Relaxed structures: amorphous SiO2/HfO2 with an oxide layer of 75% W and 25% Zr

Each slab has the added oxide between SiO2 below and HfO2 above. Learned potentials melted, quenched and relaxed it. DFT then relaxed only its middle, for up to 12 steps.

A slab (Hf24O118Si24W6Zr2), relaxed in r2SCAN:
174
Lattice="10.5 0 0 0 10.5 0 0 0 31" pbc="T T F"
O 6.931 1.698 5.489
O 6.355 4.455 5.718
O 7.755 9.486 5.713
O 8.863 3.273 5.838
O 6.727 7.056 5.988
Si 7.271 3.165 6.133
O 9.401 7.14 6.076
Si 6.895 0.259 6.29
O 0.881 2.665 6.326
O 5.298 10.439 6.293
O 4.234 6.1 6.403
Si 8.002 7.991 6.375
Si 5.842 5.8 6.534
O 1.516 6.285 6.542
O 3.029 1.208 6.911
O 3.01 3.944 6.933
Si 10.006 3.238 6.975
Si 2.876 5.554 7.127
Si 10.464 6.344 7.082
Si 2.219 2.569 7.245
O 10.113 4.796 7.421
Si 4.367 0.51 7.496
O 7.133 3.147 7.746
O 7.339 0.576 7.849
O 8.03 8.326 7.959
O 6.109 5.636 8.121
O 9.803 2.257 8.294
O 5.075 1.674 8.399
O 10.271 7.116 8.506
O 4.183 9.731 8.458
Si 6.678 1.872 8.616
O 2.779 5.827 8.726
O 1.797 2.549 8.825
Si 8.895 7.682 9.164
O 5.843 7.878 9.231
Si 6.469 6.439 9.45
Si 0.337 2.511 9.568
Si 4.679 8.864 9.706
O 8.063 6.464 9.753
O 9.224 8.969 10.012
O 6.987 1.576 10.192
O 10.424 3.905 10.338
Si 2.658 6.51 10.254
O 3.501 7.905 10.273
O 0.317 1.414 10.731
O 5.392 9.87 10.733
O 5.988 5.838 10.854
O 1.266 6.932 11.036
O 3.284 5.334 11.202
Si 6.537 0.383 11.272
Si 9.209 9.179 11.596
O 8.159 4.432 11.718
Si 9.767 4.141 11.806
O 7.828 10.031 11.828
O 0.11 9.852 11.987
Si 6.765 5.108 12.073
O 9.366 7.663 12.195
Si 0.257 0.961 12.324
O 5.526 4.064 12.364
Si 0.32 6.919 12.391
O 5.78 1.112 12.477
Si 3.969 4.761 12.527
O 9.921 2.761 12.64
O 10.468 5.346 12.6
O 1.675 1.122 13.099
O 3.368 3.433 13.162
O 6.838 6.034 13.404
O 9.588 0.734 13.55
O 4.235 5.985 13.579
Zr 5.03 2.362 13.745
O 0.956 7.53 13.755
O 7.266 2.621 14.046
W 8.94 2.236 14.386
Si 2.228 0.747 14.591
O 3.753 1.273 14.775
W 5.622 6.463 14.811
O 5.628 8.142 14.803
O 2.271 9.619 14.757
O 9.84 3.692 14.986
Si 1.199 8.443 15.095
O 5.373 3.882 15.299
O 1.214 1.414 15.713
O 10.47 9.248 15.801
O 8.864 1.361 15.962
O 2.6 3.916 15.995
O 7.012 6.046 16.034
O 4.322 6.084 16.248
O 1.771 7.397 16.226
Zr 0.619 3.713 16.608
W 4.228 4.084 16.678
O 9.614 5.289 16.875
Hf 10.35 0.351 16.973
W 8.103 5.848 17.568
Hf 2.714 6.649 17.733
O 4.46 2.699 17.769
O 0.236 2.412 17.941
O 8.092 7.623 17.856
O 7.035 4.461 18.148
O 1.311 4.909 18.195
O 3.964 5.031 18.342
O 3.81 8.24 18.254
O 8.954 10.373 18.284
O 1.077 9.683 18.434
O 6.16 10.027 18.382
O 3.796 0.403 19.34
Hf 7.897 9.136 19.278
W 4.771 9.438 19.295
O 8.747 5.658 19.455
O 1.826 7.25 19.579
O 2.347 2.37 19.731
Hf 4.25 3.425 19.771
Hf 0.85 3.741 19.826
O 6.069 7.867 19.769
O 6.086 2.409 19.881
O 9.664 8.231 19.975
W 0.949 8.94 20.026
O 9.379 2.978 20.092
Hf 7.519 3.964 20.171
O 5.566 4.843 20.51
O 2.793 4.608 20.674
O 7.881 0.114 20.823
O 0.319 0.028 20.888
O 2.51 9.492 20.861
O 5.2 9.851 21.106
Hf 2.407 1.062 21.231
O 0.419 5.227 21.18
Hf 9.338 6.528 21.297
Hf 6.088 1.091 21.371
Hf 9.393 1.417 21.355
Hf 2.28 6.325 21.418
Hf 6.023 6.618 21.354
O 4.153 2.138 21.683
O 7.751 5.245 21.686
O 0.784 2.343 21.808
O 4.11 7.208 21.801
O 7.719 7.767 21.848
O 7.652 2.468 21.904
O 0.684 7.709 21.855
O 2.429 1.21 23.491
O 5.932 1.211 23.49
O 9.427 1.205 23.488
O 2.424 6.459 23.488
O 5.93 6.462 23.486
O 9.433 6.455 23.486
O 2.43 3.736 23.679
O 5.929 3.737 23.677
O 9.429 3.731 23.682
O 2.43 8.986 23.68
O 5.929 8.988 23.677
O 9.431 8.982 23.679
Hf 0.68 2.617 23.971
Hf 4.179 2.62 23.972
Hf 7.678 2.618 23.973
Hf 0.679 7.865 23.973
Hf 4.178 7.871 23.969
Hf 7.678 7.869 23.967
Hf 2.429 5.203 25.07
Hf 5.929 5.204 25.068
Hf 9.43 5.202 25.071
Hf 2.43 10.453 25.072
Hf 5.93 10.454 25.071
Hf 9.429 10.451 25.071
O 0.677 1.242 25.443
O 4.18 1.245 25.442
O 7.68 1.244 25.447
O 0.677 6.493 25.447
O 4.178 6.495 25.439
O 7.679 6.496 25.439
O 0.681 4.052 25.497
O 4.18 4.054 25.497
O 7.676 4.055 25.497
O 0.68 9.302 25.499
O 4.181 9.303 25.498
O 7.678 9.303 25.494

A slab (Hf24O118Si24W6Zr2), relaxed in r2SCAN:
174
Lattice="10.5 0 0 0 10.5 0 0 0 31" pbc="T T F"
O 0.493 5.216 5.41
O 2.573 7.153 5.598
O 10.473 7.84 5.853
O 10.097 2.412 6.013
Si 1.056 6.641 6.035
O 5.292 7.533 6.117
O 3.752 9.564 6.15
O 7.954 8.522 6.263
Si 0.107 3.94 6.402
O 7.368 5.939 6.478
Si 3.743 7.962 6.45
O 5.491 1.182 6.616
Si 6.806 7.455 6.733
O 10.063 10.273 6.74
Si 9.496 8.738 6.805
O 2.925 1.389 6.889
Si 4.159 0.345 7.042
Si 9.605 1.288 7.122
O 1.523 3.655 7.106
O 8.011 1.134 7.15
O 6.892 3.44 7.27
O 9.396 4.462 7.34
Si 6.64 1.864 7.547
Si 7.82 4.749 7.503
O 1.114 6.364 7.628
Si 2.595 2.684 7.779
O 3.295 7.754 8.014
O 3.906 3.559 8.099
O 6.683 7.696 8.345
O 9.544 8.254 8.366
O 10.08 1.79 8.616
O 5.128 5.672 8.567
O 4.412 10.347 8.578
Si 2.109 6.927 8.759
O 7.615 5.301 9.021
O 6.284 1.548 9.113
O 2.072 2.208 9.216
Si 4.027 4.717 9.22
Si 6.416 6.373 9.229
O 2.721 5.634 9.52
Si 0.703 1.47 9.726
Si 10.492 8.819 9.652
O 0.642 10.33 9.718
Si 5.322 0.42 9.787
O 1.281 7.845 9.775
O 4.456 4.002 10.574
O 6.134 9.761 10.606
O 6.131 6.585 10.8
O 4.323 1.075 10.874
O 9.615 8.689 10.986
O 0.398 2.193 11.15
O 2.217 3.983 12.057
Si 3.843 4.093 12.059
O 8.846 6.456 12.106
Si 6.179 9.386 12.203
Si 0.792 3.236 12.349
O 7.476 3.687 12.318
Si 5.574 6.555 12.336
Si 9.015 8.05 12.322
Si 4.428 1.215 12.477
O 4.293 5.569 12.588
O 5.207 8.127 12.6
O 7.67 8.911 12.644
O 10.083 4.242 12.744
O 4.521 2.81 12.813
O 5.647 0.238 12.973
O 3.03 0.663 13.124
W 8.304 4.917 13.136
O 6.718 6.028 13.343
O 10.066 8.166 13.59
O 1.057 2.371 13.695
O 9.347 0.497 14.308
Si 2.253 1.48 14.282
O 8.268 4.675 14.959
O 3.346 2.271 15.113
Si 10.069 7.661 15.119
O 1.437 0.505 15.335
O 0.626 6.437 15.41
O 8.593 7.339 15.618
W 10.181 0.206 15.744
O 7.385 2.443 15.95
O 0.007 8.901 16.115
O 2.516 4.395 16.338
O 3.08 7.273 16.456
O 8.011 10.128 16.612
W 1.864 5.971 16.74
O 6.13 6.571 16.707
Hf 7.28 4.539 16.775
Hf 3.95 2.748 16.889
O 5.428 4.036 16.936
O 9.729 1.439 16.982
Hf 7.506 8.014 17.122
O 3.614 0.593 17.197
W 7.673 1.351 17.309
O 5.598 8.997 17.432
O 5.822 1.301 17.764
Zr 4.612 7.127 17.874
O 8.031 5.982 18.133
O 0.873 6.022 18.203
O 7.904 3.094 18.264
W 4.585 10.29 18.445
O 2.872 2.852 18.474
O 3.343 5.764 18.547
O 3.468 8.767 18.827
O 7.93 8.519 18.987
O 8.062 0.793 19.153
O 5.7 7.165 19.763
O 5.986 10.122 19.781
O 3.597 0.56 19.862
Hf 2.151 5.959 20.141
Hf 7.541 6.183 20.055
O 1.069 0.713 20.225
O 6.607 4.345 20.153
O 1.184 7.753 20.206
Zr 2.371 2.347 20.256
Hf 7.537 2.432 20.339
O 1.3 4.184 20.256
Hf 2.226 9.502 20.468
W 7.615 9.57 20.581
O 9.595 9.533 20.709
O 9.32 2.748 21.019
O 9.328 5.697 20.963
O 3.787 3.063 21.331
O 3.8 5.944 21.331
O 8.185 7.786 21.279
O 8.07 0.644 21.535
Hf 10.181 0.778 21.704
Hf 10.473 4.244 21.75
Hf 5.244 4.262 21.736
Hf 5.015 7.612 21.713
Hf 10.199 7.709 21.666
O 3.557 8.885 21.678
O 6.439 9.195 22.038
O 6.491 2.692 22.098
O 1.032 2.42 22.197
O 1.045 6.034 22.163
O 6.351 6.02 22.191
O 0.953 9.488 22.206
O 5.12 0.727 23.832
O 10.371 0.724 23.828
O 5.12 4.23 23.834
O 10.372 4.225 23.824
O 5.12 7.727 23.835
O 10.369 7.724 23.825
O 2.4 0.723 24.032
O 7.65 0.723 24.018
O 2.401 4.222 24.029
O 7.651 4.223 24.02
O 2.401 7.725 24.03
O 7.647 7.721 24.026
Hf 1.288 2.473 24.314
Hf 6.535 2.473 24.31
Hf 1.288 5.973 24.31
Hf 6.533 5.971 24.317
Hf 1.287 9.472 24.313
Hf 6.535 9.473 24.312
Hf 3.874 0.723 25.42
Hf 9.121 0.721 25.41
Hf 3.873 4.223 25.421
Hf 9.123 4.22 25.409
Hf 3.873 7.723 25.422
Hf 9.124 7.72 25.411
O 2.728 2.473 25.845
O 5.17 2.476 25.786
O 7.977 2.471 25.833
O 10.418 2.476 25.784
O 2.727 5.974 25.841
O 5.17 5.974 25.796
O 7.978 5.969 25.839
O 10.419 5.97 25.781
O 2.729 9.474 25.845
O 5.172 9.476 25.791
O 7.979 9.474 25.834
O 10.419 9.469 25.785

A slab (Hf24O118Si24W6Zr2), relaxed in r2SCAN:
174
Lattice="10.5 0 0 0 10.5 0 0 0 30" pbc="T T F"
O 1.396 0.926 5.092
O 4.021 1.155 5.133
O 2.792 8.955 5.139
O 6.609 2.054 5.287
O 0.823 3.657 5.397
O 9.337 1.757 5.539
Si 2.76 0.124 5.552
O 4.261 6.503 5.589
O 4.731 3.863 5.662
Si 0.438 2.083 5.782
Si 5.057 2.26 5.82
O 1.676 6.366 5.986
Si 2.963 7.455 5.969
O 9.622 5.495 6.198
Si 7.914 2.068 6.292
Si 0.707 5.04 6.336
Si 5.08 5.308 6.387
O 6.716 5.609 6.4
O 8.079 3.522 6.996
Si 8.201 5.135 6.969
O 2.84 0.066 7.171
O 0.707 1.94 7.364
O 5.08 1.998 7.433
O 3.342 8.028 7.446
O 7.493 1.018 7.483
O 5.368 9.921 7.746
O 1.086 4.467 7.848
O 4.499 5.243 7.916
Si 3.788 9.513 7.94
Si 6.01 0.874 8.162
O 8.447 5.785 8.426
Si 0.792 3.009 8.567
O 9.871 2.68 9.219
Si 4.277 6.106 9.243
O 3.267 9.622 9.507
O 1.959 2.969 9.698
O 5.113 7.296 9.66
O 5.817 1.047 9.755
Si 8.941 6.237 9.887
O 9.353 7.832 9.857
O 3.098 5.394 10.033
O 9.846 0.187 10.317
O 10.084 5.212 10.441
Si 9.526 1.782 10.513
O 7.964 1.937 10.661
Si 2.583 4.035 10.773
O 1.001 8.815 10.801
Si 9.906 9.097 10.761
O 7.722 5.935 10.872
Si 2.514 9.453 10.918
Si 6.584 1.343 11.161
O 3.793 3.362 11.558
O 10.188 2.671 11.701
Si 10.435 4.293 11.764
O 2.35 0.262 11.922
O 1.526 4.48 11.893
O 5.555 5.219 11.979
O 6.48 7.902 11.977
O 6.748 10.491 12.015
O 6.029 2.485 12.132
Si 6.743 6.311 12.067
O 3.231 8.589 12.116
O 8.96 9.024 12.108
Si 5.074 3.736 12.454
Si 7.381 9.116 12.544
O 9.687 4.867 13.036
O 7.483 6.146 13.521
W 2.55 9.7 13.569
O 4.882 3.808 14.046
Si 8.919 5.717 14.154
O 1.664 8.204 14.208
O 7.222 9.01 14.187
O 1.358 0.406 14.308
O 4.835 7.333 14.382
O 9.78 7.069 14.469
O 3.94 10.02 14.57
O 0.291 2.861 15.236
Si 0.684 7.363 15.231
W 6.127 7.952 15.291
O 5.275 1.665 15.5
O 2.805 2.709 15.52
O 8.772 4.812 15.472
O 1.33 5.969 15.745
W 4.451 3.273 15.805
W 0.987 1.369 16.025
O 6.85 6.564 16.097
O 4.167 5.145 16.173
O 9.937 0.446 16.427
O 0.607 8.265 16.559
O 2.448 0.333 16.657
O 7.101 0.414 16.725
Hf 0.097 4.317 16.701
O 5.361 8.869 16.668
Hf 4.402 0.346 16.816
O 6.014 3.797 17.157
O 8.675 8.573 17.186
Hf 7.611 5.066 17.355
Zr 2.976 6.069 17.386
O 1.97 4.402 17.51
O 9.509 6.132 17.469
O 0.988 2.272 17.603
O 9.01 3.526 17.627
W 8.472 10.348 17.583
O 4.145 2.281 17.667
W 10.216 7.736 18.245
O 1.279 6.876 18.625
O 6.948 6.563 18.78
O 4.015 7.243 18.78
O 4.407 10.099 18.766
O 8.817 1.103 18.925
O 10.438 9.49 18.893
O 7.312 9.617 19.032
Hf 5.321 3.266 19.144
O 3.791 4.757 19.054
Zr 5.67 8.324 19.249
Hf 2.061 3.327 19.264
O 7.327 4.075 19.326
O 0.28 4.48 19.277
Hf 9.285 3.13 19.697
O 9.545 7.168 19.913
O 5.968 1.629 20.062
O 0.663 2.079 20.077
O 3.552 2.289 20.149
Hf 0.2 0.242 20.62
Hf 3.978 0.427 20.581
Hf 7.171 5.664 20.627
Hf 7.488 0.449 20.679
Hf 0.531 5.96 20.698
Hf 3.785 6.058 20.695
O 5.604 7.093 20.89
O 5.515 4.498 21.035
O 2.14 7.066 21.046
O 2.115 10.132 20.983
O 2.123 4.502 21.056
O 9.046 4.711 21.125
O 5.612 9.709 21.084
O 8.855 1.858 21.193
O 9.066 9.684 21.199
O 0.324 0.416 22.77
O 3.834 0.416 22.772
O 7.324 0.416 22.773
O 0.328 5.667 22.77
O 3.832 5.665 22.771
O 7.326 5.666 22.771
O 0.328 3.136 22.959
O 3.83 3.135 22.961
O 7.332 3.136 22.963
O 0.324 8.387 22.974
O 3.828 8.386 22.971
O 7.322 8.385 22.972
Hf 2.08 4.25 23.248
Hf 5.58 4.253 23.248
Hf 9.08 4.251 23.25
Hf 2.076 9.498 23.255
Hf 5.576 9.503 23.26
Hf 9.072 9.499 23.257
Hf 0.326 1.663 24.353
Hf 3.828 1.664 24.355
Hf 7.328 1.665 24.357
Hf 0.325 6.91 24.36
Hf 3.826 6.911 24.36
Hf 7.323 6.91 24.361
O 2.076 0.364 24.727
O 5.577 0.368 24.736
O 9.073 0.365 24.729
O 2.076 5.611 24.726
O 5.577 5.613 24.73
O 9.076 5.613 24.728
O 2.077 2.806 24.773
O 5.579 2.81 24.774
O 9.081 2.808 24.779
O 2.076 8.054 24.782
O 5.573 8.057 24.788
O 9.072 8.055 24.784

A slab (Hf24O118Si24W6Zr2), relaxed in r2SCAN:
174
Lattice="10.5 0 0 0 10.5 0 0 0 30" pbc="T T F"
O 1.267 0.123 5.089
O 0.49 7.967 5.193
O 6.557 0.323 5.283
O 2.345 2.781 5.261
O 9.202 10.196 5.329
O 3.813 0.568 5.401
O 9.549 5.747 5.581
Si 2.338 1.19 5.718
O 1.743 5.409 5.746
O 5.148 8.707 5.689
Si 0.176 9.542 5.661
O 7.135 4.186 5.907
Si 5.132 10.328 5.946
O 4.388 4.452 5.974
Si 0.481 6.482 5.979
O 7.004 6.656 6.002
Si 2.765 4.144 6.116
Si 7.849 10.387 6.214
Si 8.097 5.47 6.282
Si 6.256 7.944 6.621
Si 5.749 4.013 6.797
O 7.51 8.94 6.885
O 1.971 1.234 7.302
O 0.181 9.492 7.275
O 5.652 2.505 7.351
O 7.8 0.941 7.475
O 5.297 0.058 7.572
O 0.517 6.892 7.553
O 2.685 3.723 7.686
O 8.501 5.274 7.858
O 5.387 7.601 7.951
Si 6.307 1.23 8.123
O 5.978 4.854 8.188
Si 0.326 8.301 8.343
Si 2.272 2.344 8.431
Si 7.362 5.125 8.986
O 9.497 8.225 9.319
O 3.542 1.975 9.406
O 1.574 8.444 9.398
O 1.039 2.617 9.51
Si 5.779 7.46 9.474
O 6.528 1.453 9.686
O 7.093 6.532 9.731
O 7.75 3.882 9.94
O 6.113 8.948 10.04
O 4.564 6.797 10.281
Si 6.767 2.776 10.595
O 5.333 3.504 10.732
Si 3.919 2.734 10.815
Si 9.344 7.87 10.909
Si 1.695 8.548 11.033
Si 1.196 3.109 11.089
O 2.703 3.77 11.127
O 9.325 6.269 11.138
O 2.352 9.932 11.468
O 0.103 4.155 11.641
O 0.188 8.429 11.629
Si 6.518 9.013 11.604
O 8.042 8.464 11.677
Si 4.212 7.101 11.826
O 2.637 7.44 11.784
O 4.055 1.65 12.017
O 7.434 2.266 11.963
O 1.202 1.887 12.147
Si 9.609 5.22 12.316
O 6.54 10.475 12.266
O 5.31 8.217 12.365
O 8.244 4.515 12.837
O 4.535 5.85 12.764
Zr 2.608 0.729 12.897
O 9.33 0.547 13.025
W 7.729 0.965 13.334
O 5.574 3.686 13.598
O 10.142 6.028 13.645
Si 7.18 3.966 13.909
Si 5.116 5.196 14.096
O 3.174 9.747 14.441
O 7.692 2.515 14.502
O 1.603 4.42 14.557
O 6.732 5.375 14.726
O 9.035 8.214 14.705
O 7.376 10.218 14.7
O 2.55 1.797 14.807
O 4.242 5.641 15.334
W 9.906 6.611 15.415
W 1.762 3.147 15.675
O 0.951 7.038 15.947
W 7.86 8.89 16.007
O 9.489 4.999 16.129
W 3.743 9.713 16.138
O 5.198 0.338 16.321
O 6.388 7.95 16.25
O 0.1 2.704 16.364
O 3.862 8.047 16.702
O 5.39 3.929 16.985
Zr 5.347 5.915 17.012
O 8.834 7.458 16.978
O 7.737 3.115 17.084
O 2.691 3.722 17.069
O 2.6 0.044 17.191
O 8.226 10.2 17.162
Hf 5.801 2.076 17.303
W 9.347 3.51 17.589
O 4.2 5.73 18.621
O 6.793 5.97 18.645
O 4.349 1.949 18.678
O 9.486 4.91 18.706
O 9.558 2.122 18.763
O 6.858 1.588 18.909
O 1.828 2.017 19.137
O 1.775 5.487 19.129
O 1.754 8.937 19.107
O 7.02 8.938 19.142
O 4.22 9.026 19.116
O 9.501 8.98 19.09
Hf 2.967 3.772 19.182
Hf 8.302 7.296 19.209
Hf 8.317 0.125 19.335
Hf 3.002 0.223 19.365
Hf 3.022 7.298 19.431
O 4.552 3.813 20.417
Hf 5.846 5.474 20.476
O 9.816 7.027 20.532
Hf 0.405 2.039 20.617
Hf 5.747 2.073 20.577
Hf 0.387 5.31 20.621
Hf 0.41 8.94 20.564
Hf 5.625 9.019 20.586
O 9.805 0.316 20.703
O 4.544 0.368 20.751
O 4.576 7.153 20.758
O 9.873 3.668 20.928
O 1.818 0.17 21.021
O 7.099 0.219 21.024
O 1.916 3.725 21.007
O 6.954 3.751 21.005
O 7.159 7.13 20.982
O 1.825 7.26 21.059
O 0.703 1.965 22.678
O 5.949 1.971 22.684
O 0.695 5.469 22.682
O 5.947 5.465 22.669
O 0.696 8.959 22.684
O 5.949 8.96 22.677
O 3.227 1.963 22.877
O 8.476 1.967 22.872
O 3.221 5.465 22.871
O 8.474 5.467 22.881
O 3.224 8.963 22.872
O 8.475 8.968 22.885
Hf 2.112 0.213 23.163
Hf 7.363 0.217 23.168
Hf 2.111 3.714 23.162
Hf 7.36 3.717 23.162
Hf 2.106 7.214 23.166
Hf 7.362 7.216 23.162
Hf 4.695 1.964 24.267
Hf 9.947 1.967 24.261
Hf 4.697 5.464 24.254
Hf 9.945 5.466 24.27
Hf 4.695 8.961 24.259
Hf 9.947 8.966 24.271
O 0.74 0.216 24.634
O 5.989 0.214 24.635
O 0.74 3.718 24.634
O 5.989 3.721 24.634
O 0.739 7.217 24.644
O 5.988 7.211 24.63
O 3.549 0.212 24.69
O 8.8 0.223 24.696
O 3.549 3.716 24.688
O 8.798 3.715 24.691
O 3.548 7.214 24.686
O 8.797 7.217 24.696

A slab (Hf24O118Si24W6Zr2), relaxed in r2SCAN:
174
Lattice="10.5 0 0 0 10.5 0 0 0 31" pbc="T T F"
O 7.506 3.908 5.434
O 5.923 6.235 5.624
O 10.264 2.8 5.711
Si 8.931 3.667 6.22
Si 6.281 4.722 6.195
O 1.143 0.468 6.342
O 2.437 2.69 6.348
O 4.933 3.802 6.267
O 3.517 6.931 6.253
O 5.306 8.948 6.266
O 9.44 5.187 6.53
Si 5.055 7.336 6.489
O 4.754 1.205 6.559
Si 0.943 2.064 6.627
O 1.452 8.335 6.748
Si 3.985 2.627 6.896
O 1.377 5.684 7.073
Si 4.836 10.209 7.224
Si 2.263 7.018 7.256
Si 1.723 9.815 7.326
O 8.547 2.899 7.603
O 6.855 5.044 7.684
O 3.308 9.922 7.652
Si 10.419 5.594 7.751
O 5.298 7.05 8.077
O 0.447 2.175 8.196
O 3.798 2.827 8.501
O 10.167 6.987 8.528
O 5.816 10.239 8.53
Si 6.586 6.3 8.669
O 7.691 7.498 8.734
O 1.031 9.946 8.748
Si 9.658 3 8.781
O 2.628 7.058 8.836
O 10.247 4.505 8.934
Si 9.057 7.481 9.608
Si 4.607 2.652 9.906
O 6.227 2.899 9.865
O 3.963 9.12 10.046
Si 5.146 10.196 10.019
O 8.888 2.498 10.119
O 6.335 5.698 10.11
Si 3.089 7.784 10.226
O 9.639 8.855 10.212
Si 0.666 9.451 10.257
O 4.451 1.113 10.403
O 1.635 8.243 10.839
Si 7.477 2.779 10.916
O 3.892 3.725 10.852
O 8.723 6.472 10.876
O 6.371 9.832 11.005
O 4.033 6.962 11.253
O 0.784 0.11 11.369
Si 7.346 5.706 11.37
O 7.675 4.178 11.726
O 1.885 5.434 11.711
O 7.091 1.65 12.001
Si 3.031 4.334 12.067
Si 6.824 0.1 12.371
O 6.429 6.445 12.487
Si 4.799 6.517 12.612
O 2.302 3.087 12.781
Si 0.802 0.196 13.007
O 4.15 5.098 13.016
O 8.159 10.007 13.006
Zr 0.565 6.08 13.084
O 0.151 1.632 13.395
O 0 4.272 13.369
O 5.58 10.27 13.4
O 9.22 7.018 13.457
O 10.494 9.412 13.613
O 2.271 0.213 13.709
Si 0.959 3 13.719
O 4.553 7.635 13.814
W 8.833 8.612 14.192
Si 5.467 8.964 14.371
O 1.721 6.366 14.601
O 6.957 8.4 14.607
O 1.485 3.15 15.226
O 8.065 3.294 15.156
Zr 2.771 0.201 15.639
O 4.485 9.324 15.594
O 9.264 8.488 15.833
Hf 3.122 7.373 15.889
O 2.022 9.002 16.032
O 9.931 5.179 16.099
O 3.548 5.23 16.176
W 8.312 4.426 16.405
Hf 1.471 4.76 16.435
O 6.966 5.644 16.471
O 1.241 0.979 16.825
O 4.107 1.233 16.948
O 6.816 0.855 17.007
O 5.871 3.383 17.149
O 1.776 6.704 17.326
O 4.546 7.294 17.364
Hf 5.095 5.303 17.472
O 9.247 10.385 17.466
W 5.616 1.718 17.819
O 8.419 3.574 18.018
O 1.035 3.869 18.069
O 6.765 8.605 18.146
W 0.258 0.38 18.193
O 10.066 7.37 18.489
O 1.051 9.366 18.605
O 4.015 4.257 18.8
Hf 8.587 8.656 18.79
Hf 4.947 8.829 18.776
W 1.378 7.376 19.144
O 5.238 0.338 19.262
O 3.001 8.123 19.289
O 10.487 1.775 19.403
O 6.219 5.614 19.403
O 2.515 0.792 19.573
O 6.384 2.471 19.666
O 9.29 5.297 19.666
Hf 7.607 4.162 19.846
O 1.786 5.636 19.761
Hf 0.21 3.89 19.87
O 9.344 10.074 19.932
Hf 3.292 4.387 20.531
O 7.982 7.686 20.564
O 5.301 8.321 20.579
O 8.947 2.974 20.838
O 0.617 7.736 20.811
O 1.762 2.992 20.966
Hf 5.734 1.168 21.115
Hf 9.411 1.071 21.189
W 2.535 1.264 21.221
O 4.12 2.541 21.228
Hf 6.129 6.683 21.181
Hf 9.565 6.553 21.272
O 4.458 5.472 21.64
O 4.016 0.135 21.707
O 7.538 0.435 21.686
O 0.865 0.454 21.707
O 0.357 5.061 21.718
O 7.647 5.294 21.69
O 2.432 1.355 23.371
O 5.933 1.359 23.371
O 9.434 1.354 23.372
O 2.431 6.602 23.355
O 5.929 6.606 23.354
O 9.435 6.603 23.358
O 2.432 4.073 23.555
O 5.934 4.077 23.557
O 9.436 4.073 23.553
O 2.432 9.328 23.562
O 5.934 9.331 23.565
O 9.432 9.327 23.562
Hf 0.685 5.189 23.837
Hf 4.182 5.189 23.836
Hf 7.686 5.189 23.834
Hf 0.682 10.441 23.853
Hf 4.183 10.441 23.853
Hf 7.684 10.443 23.855
Hf 2.431 7.848 24.944
Hf 5.932 7.849 24.944
Hf 9.432 7.851 24.945
Hf 2.433 2.605 24.953
Hf 5.934 2.607 24.952
Hf 9.435 2.607 24.952
O 0.686 1.308 25.329
O 4.184 1.307 25.328
O 7.684 1.31 25.33
O 0.686 6.553 25.313
O 4.181 6.552 25.312
O 7.681 6.554 25.308
O 4.182 3.75 25.369
O 0.683 3.751 25.371
O 7.686 3.752 25.367
O 0.68 8.995 25.375
O 4.181 8.993 25.373
O 7.683 8.995 25.377
